Relaxed surfaces of PbFBr (Pnma)

Miller indices refer to the conventional cell with roughly a = 7.4 Å, b = 4.2 Å, c = 9.3 Å. A slab's termination, or an adsorbate's site, needn't be the most stable one. Unless it was free, the lattice is the bulk crystal's, which may come from another functional.

A (001) slab (8 Br, 8 F and 8 Pb atoms), relaxed in r2SCAN:
24
Lattice="4.1554 0 0 0 7.369 0 0 0 31.6111" pbc="T T F"
Br 3.117 3.445 7.152
Pb 1.039 5.572 8.088
F 1.039 0.758 8.442
F 3.117 6.432 9.034
Pb 3.117 1.424 9.444
Br 1.039 4.004 10.491
Br 1.039 0.351 11.811
Pb 3.117 5.282 12.69
F 3.117 2.917 13.171
F 1.039 4.62 13.795
Pb 1.039 2.262 14.266
Br 3.117 7.129 15.133
Br 3.117 3.445 16.478
Pb 1.039 5.946 17.345
F 1.039 0.935 17.816
F 3.117 6.601 18.44
Pb 3.117 1.597 18.921
Br 1.039 4.036 19.8
Br 1.039 0.32 21.12
Pb 3.117 5.109 22.167
F 3.117 2.748 22.577
F 1.039 4.442 23.169
Pb 1.039 1.888 23.523
Br 3.117 7.129 24.459

A (100) slab (8 Br, 8 F and 8 Pb atoms), relaxed in r2SCAN:
24
Lattice="4.1554 0 0 0 9.2736 0 0 0 28.4219" pbc="T T F"
Pb 1.039 5.527 7.524
F 3.117 4.307 7.909
Br 3.117 7.586 8.245
Br 1.039 1.672 8.982
F 1.039 4.961 9.634
Pb 3.117 3.513 10.182
Pb 1.039 8.506 10.937
F 3.117 0.392 11.524
Br 3.117 6.316 12.066
Br 1.039 3.008 12.7
F 1.039 8.992 13.24
Pb 3.117 0.872 13.924
Pb 1.039 5.509 14.498
F 3.117 4.356 15.182
Br 3.117 7.644 15.722
Br 1.039 1.679 16.356
F 1.039 5.029 16.897
Pb 3.117 3.869 17.485
Pb 1.039 8.15 18.24
F 3.117 0.324 18.788
Br 3.117 6.309 19.44
Br 1.039 2.949 20.177
F 1.039 8.944 20.513
Pb 3.117 0.89 20.898

A (101) slab (8 Br, 8 F and 8 Pb atoms), relaxed in r2SCAN with the first 12 atoms held:
24
Lattice="4.1554 0 0 0 11.845 0 0 0 24.3854" pbc="T T F"
F 1.039 4.413 9.783
Pb 3.117 11.124 9.942
F 1.039 9.838 10.177
Br 3.117 7.021 10.938
Pb 3.117 3.893 10.982
Br 1.039 1.47 11.406
Br 3.117 10.375 12.979
Br 1.039 4.824 13.447
Pb 1.039 7.952 13.403
F 3.117 2.007 14.208
Pb 1.039 0.721 14.443
F 3.117 7.432 14.603
Br 3.117 5.77 7.19
Pb 1.039 3.396 7.699
Br 1.039 0.339 7.78
F 3.117 9.195 8.462
Pb 1.039 7.965 8.739
F 3.117 2.91 8.844
F 1.039 8.935 15.541
Pb 3.117 3.88 15.646
F 1.039 2.65 15.923
Br 3.117 11.506 16.605
Pb 3.117 8.449 16.686
Br 1.039 6.075 17.196

A (112) slab (16 Br, 16 F and 16 Pb atoms), relaxed in r2SCAN:
48
Lattice="8.4599 0 0 4.0821 11.7646 0 0 0 24.6802" pbc="T T F"
F 3.957 9.008 7.333
Br 7.491 6.416 7.638
Pb 5.534 4.109 7.729
Br 1.721 0.166 7.824
Pb 10.765 7.465 7.819
F 4.983 1.812 8.2
F 7.39 2.94 8.174
Br 2.342 4.185 8.289
Br 9.139 9.862 8.412
Pb 5.828 8.998 8.639
Pb 7.079 0.717 8.837
F 4.314 6.987 9.017
Pb 3.296 1.54 9.906
F 10.259 7.063 10.076
Pb 8.776 5.101 10.462
F 5.478 0.538 10.621
Br 5.473 4.174 10.563
Br 3.833 9.839 10.763
Br 8.701 1.89 11.073
F 7.005 11.131 11.05
Pb 3.828 6.722 11.356
Br 7.059 7.639 11.395
Pb 9.041 10.099 11.571
F 2.263 4.924 11.79
F 8.238 4.614 12.89
Pb 5.542 11.203 13.11
Br 3.442 1.898 13.285
Pb 6.673 2.815 13.324
Br 10.26 7.648 13.607
F 7.578 10.171 13.63
Br 10.75 11.463 13.917
Br 5.028 5.363 14.118
F 5.023 8.999 14.059
Pb 1.725 4.436 14.218
F 8.702 2.474 14.604
Pb 7.205 7.997 14.774
F 6.187 2.551 15.663
Pb 3.422 8.82 15.843
Pb 4.673 0.539 16.041
Br 5.444 11.44 16.268
Br 8.159 5.352 16.392
F 3.111 6.597 16.507
F 5.518 7.726 16.481
Pb 8.196 2.072 16.862
Br 8.78 9.371 16.857
Br 3.01 3.121 17.042
Pb 4.967 5.428 16.951
F 6.544 0.529 17.347
